Relaxed crystal structures

UNi4Si (Cmmm), relaxed in r2SCAN:
{"group": "Cmmm", "cell": {"a": 4.976, "b": 8.043, "c": 3.994}, "sites": [["U", "2a", 0, 0, 0], ["Ni", "4f", 0.25, 0.25, 0.5], ["Ni", "4i", 0, 0.3381, 0], ["Si", "2c", 0.5, 0, 0.5]]}

UNi4Si (Cmmm), no spin, relaxed in r2SCAN:
{"group": "Cmmm", "cell": {"a": 4.898, "b": 8.024, "c": 3.97}, "sites": [["U", "2a", 0, 0, 0], ["Ni", "4f", 0.25, 0.25, 0.5], ["Ni", "4i", 0, 0.3372, 0], ["Si", "2c", 0.5, 0, 0.5]]}

ThNi4Pt (Cmmm), relaxed in r2SCAN:
{"group": "Cmmm", "cell": {"a": 4.844, "b": 9.011, "c": 4.019}, "sites": [["Th", "2a", 0, 0, 0], ["Ni", "4f", 0.25, 0.25, 0.5], ["Ni", "4i", 0, 0.3157, 0], ["Pt", "2c", 0.5, 0, 0.5]]}

ThNi3Pt2 (Cmmm), relaxed in r2SCAN:
{"group": "Cmmm", "cell": {"a": 5.356, "b": 8.588, "c": 4.064}, "sites": [["Th", "2a", 0, 0, 0], ["Pt", "4f", 0.25, 0.25, 0.5], ["Ni", "4i", 0, 0.3482, 0], ["Ni", "2c", 0.5, 0, 0.5]]}

UNi4Al (Cmmm), relaxed in r2SCAN:
{"group": "Cmmm", "cell": {"a": 4.961, "b": 8.245, "c": 4.045}, "sites": [["U", "2a", 0, 0, 0], ["Ni", "4f", 0.25, 0.25, 0.5], ["Ni", "4i", 0, 0.3315, 0], ["Al", "2c", 0.5, 0, 0.5]]}

ThFeNi2Pt2 (Cmmm), relaxed in r2SCAN:
{"group": "Cmmm", "cell": {"a": 5.459, "b": 8.559, "c": 4.101}, "sites": [["Th", "2a", 0, 0, 0], ["Pt", "4f", 0.25, 0.25, 0.5], ["Ni", "4i", 0, 0.3484, 0], ["Fe", "2c", 0.5, 0, 0.5]]}

ThFeNi2Pt2 (Cmmm), relaxed in PBE:
{"group": "Cmmm", "cell": {"a": 5.465, "b": 8.631, "c": 4.121}, "sites": [["Th", "2a", 0, 0, 0], ["Pt", "4f", 0.25, 0.25, 0.5], ["Ni", "4i", 0, 0.3496, 0], ["Fe", "2c", 0.5, 0, 0.5]]}

NpNi4Si (Cmmm), relaxed in r2SCAN:
{"group": "Cmmm", "cell": {"a": 5.005, "b": 8.101, "c": 3.969}, "sites": [["Np", "2a", 0, 0, 0], ["Ni", "4f", 0.25, 0.25, 0.5], ["Ni", "4i", 0, 0.3387, 0], ["Si", "2c", 0.5, 0, 0.5]]}

ThFeNi2Pt2 (Pmma), relaxed in r2SCAN:
{"group": "Pmma", "cell": {"a": 9.233, "b": 4.093, "c": 5.071}, "sites": [["Th", "2e", 0.25, 0, 0.2911], ["Fe", "2b", 0, 0.5, 0], ["Pt", "2d", 0, 0.5, 0.5], ["Pt", "2f", 0.25, 0.5, 0.8057], ["Ni", "4i", 0.0766, 0, 0.7829]]}

ThFeNi2Pt2 (Cm), relaxed in r2SCAN:
{"group": "Cm", "cell": {"a": 8.514, "b": 5.086, "c": 5.22, "beta": 121.74}, "sites": [["Th", "2a", 0, 0, 0], ["Pt", "2a", 0.7877, 0, 0.3432], ["Pt", "2a", 0.3734, 0, 0.0955], ["Fe", "2a", 0.3763, 0, 0.5955], ["Ni", "4b", 0.6207, 0.2485, 0.5926]]}

ThFeNi2Pt2 (Amm2), relaxed in r2SCAN:
{"group": "Amm2", "cell": {"a": 4.065, "b": 5.406, "c": 8.71}, "sites": [["Th", "2a", 0, 0, 0], ["Fe", "2a", 0, 0, 0.3572], ["Ni", "2a", 0, 0, 0.6478], ["Ni", "2b", 0.5, 0, 0.5038], ["Pt", "4e", 0.5, 0.2515, 0.2515]]}
